Relaxed point defects in Nd2CO5 (Cmcm)

Each is one defect in a periodic cell, named by the atoms that it adds and removes. Nearby atoms may have rearranged, and its site needn't be the most stable one. Unless it was free, the lattice is the bulk crystal's, which may come from another functional.

One Nd vacancy (C16Nd31O80, net moment 3 μB), relaxed in r2SCAN:
127
Lattice="-7.8558 -7.0623 0 7.8558 -7.0623 0 0 -14.1246 15.689" pbc="T T T"
O -2.08 -11.701 0.849
O 2.188 -11.636 0.798
O 0.019 -1.485 0.819
O -3.888 -8.239 0.867
O 0.003 -8.226 0.909
O 3.905 -8.248 0.871
O -1.953 -4.721 0.923
O 1.982 -4.735 0.935
Nd 1.968 -9.464 1.474
Nd -5.882 -9.432 1.519
Nd -1.948 -9.362 1.506
Nd 5.915 -9.438 1.515
Nd -3.953 -5.918 1.502
Nd 0.004 -5.896 1.501
Nd 3.902 -5.998 1.551
O -0.025 -10.628 2.737
O -2.207 -14.132 2.839
O 2.219 -14.143 2.836
O -3.849 -10.412 2.82
O 3.928 -10.398 2.837
O -1.99 -7.015 2.805
O 1.999 -7.029 2.808
O 0.019 -3.563 2.826
O 0.012 -12.533 3.827
C -0.002 -11.28 3.838
O -4.032 -12.308 3.931
O 4.006 -12.309 3.932
C -3.914 -11.043 3.938
C 3.956 -11.042 3.947
O -1.716 -8.869 3.95
O 1.77 -8.907 3.929
C -1.903 -7.609 3.944
C 1.932 -7.645 3.938
O 0.018 -5.449 3.949
O 1.835 -15.972 3.979
O -1.752 -15.949 3.977
C -1.987 -14.693 3.953
C 2.028 -14.706 3.951
C 0.02 -4.171 3.957
O 0.009 -10.691 4.994
O 0.022 -17.706 5.106
O -1.999 -14.063 5.093
O 2.026 -14.078 5.093
O -3.872 -10.44 5.079
O 3.937 -10.443 5.095
O -1.994 -7.006 5.079
O 2.021 -7.05 5.08
Nd 0.02 -13.055 6.348
Nd -3.906 -13.011 6.349
Nd 3.94 -13.004 6.348
Nd -1.937 -16.548 6.366
Nd 1.98 -16.547 6.365
Nd -1.947 -9.474 6.365
Nd 1.99 -9.475 6.363
Nd 0.02 -5.949 6.373
O 0.022 -15.352 6.948
O -5.866 -11.807 6.945
O -1.932 -11.798 6.929
O 1.968 -11.797 6.932
O 0.021 -8.286 6.931
O -3.912 -15.329 6.961
O 3.952 -15.328 6.959
O 5.908 -11.807 6.954
O 0.02 -13.021 8.731
O 0.022 -20.078 8.761
O -5.872 -16.536 8.762
O -1.94 -16.541 8.769
O 1.982 -16.542 8.77
O 5.919 -16.535 8.757
O -3.897 -13.001 8.754
O 3.938 -12.999 8.759
Nd 0.024 -22.394 9.34
Nd -1.948 -18.864 9.343
Nd 1.99 -18.864 9.338
Nd -3.904 -15.326 9.337
Nd 0.023 -15.34 9.347
Nd 3.944 -15.323 9.335
Nd -1.94 -11.796 9.314
Nd 1.983 -11.801 9.329
O -1.933 -21.339 10.626
O 1.976 -21.3 10.638
O 0.02 -17.851 10.648
O -3.901 -17.756 10.626
O 3.967 -17.762 10.612
O -1.915 -14.269 10.64
O 1.94 -14.259 10.639
O 0.025 -10.77 10.623
O -1.978 -12.37 11.741
C 0.038 -24.292 11.761
O 0.059 -23.021 11.776
C -1.949 -20.733 11.767
C 2.003 -20.686 11.773
O -1.993 -19.463 11.777
O -5.798 -19.433 11.757
O 2.052 -19.415 11.774
C 0.015 -17.222 11.774
C 3.945 -17.159 11.751
C -3.899 -17.147 11.763
O 0.001 -15.954 11.764
O -3.891 -15.874 11.767
O 3.887 -15.888 11.761
C -1.924 -13.643 11.763
C 1.966 -13.639 11.772
O 0.027 -24.919 12.891
O -1.921 -21.359 12.892
O 1.986 -21.294 12.911
O -3.904 -17.757 12.899
O 0.024 -17.823 12.919
O 3.981 -17.775 12.884
O -1.885 -14.224 12.916
O 1.909 -14.236 12.914
Nd 5.889 -18.808 14.119
Nd -3.914 -22.369 14.192
Nd 0.021 -22.352 14.198
Nd 3.952 -22.362 14.199
Nd -5.796 -18.79 14.202
Nd -1.947 -18.848 14.218
Nd 1.991 -18.843 14.226
Nd 0.023 -15.418 14.241
O 0.036 -27.118 14.683
O 1.969 -23.527 14.737
O -3.885 -20.068 14.742
O -1.941 -23.601 14.779
O 0.024 -20.048 14.787
O 3.987 -20.002 14.811
O 2.035 -16.554 14.756
O -2.002 -16.542 14.756
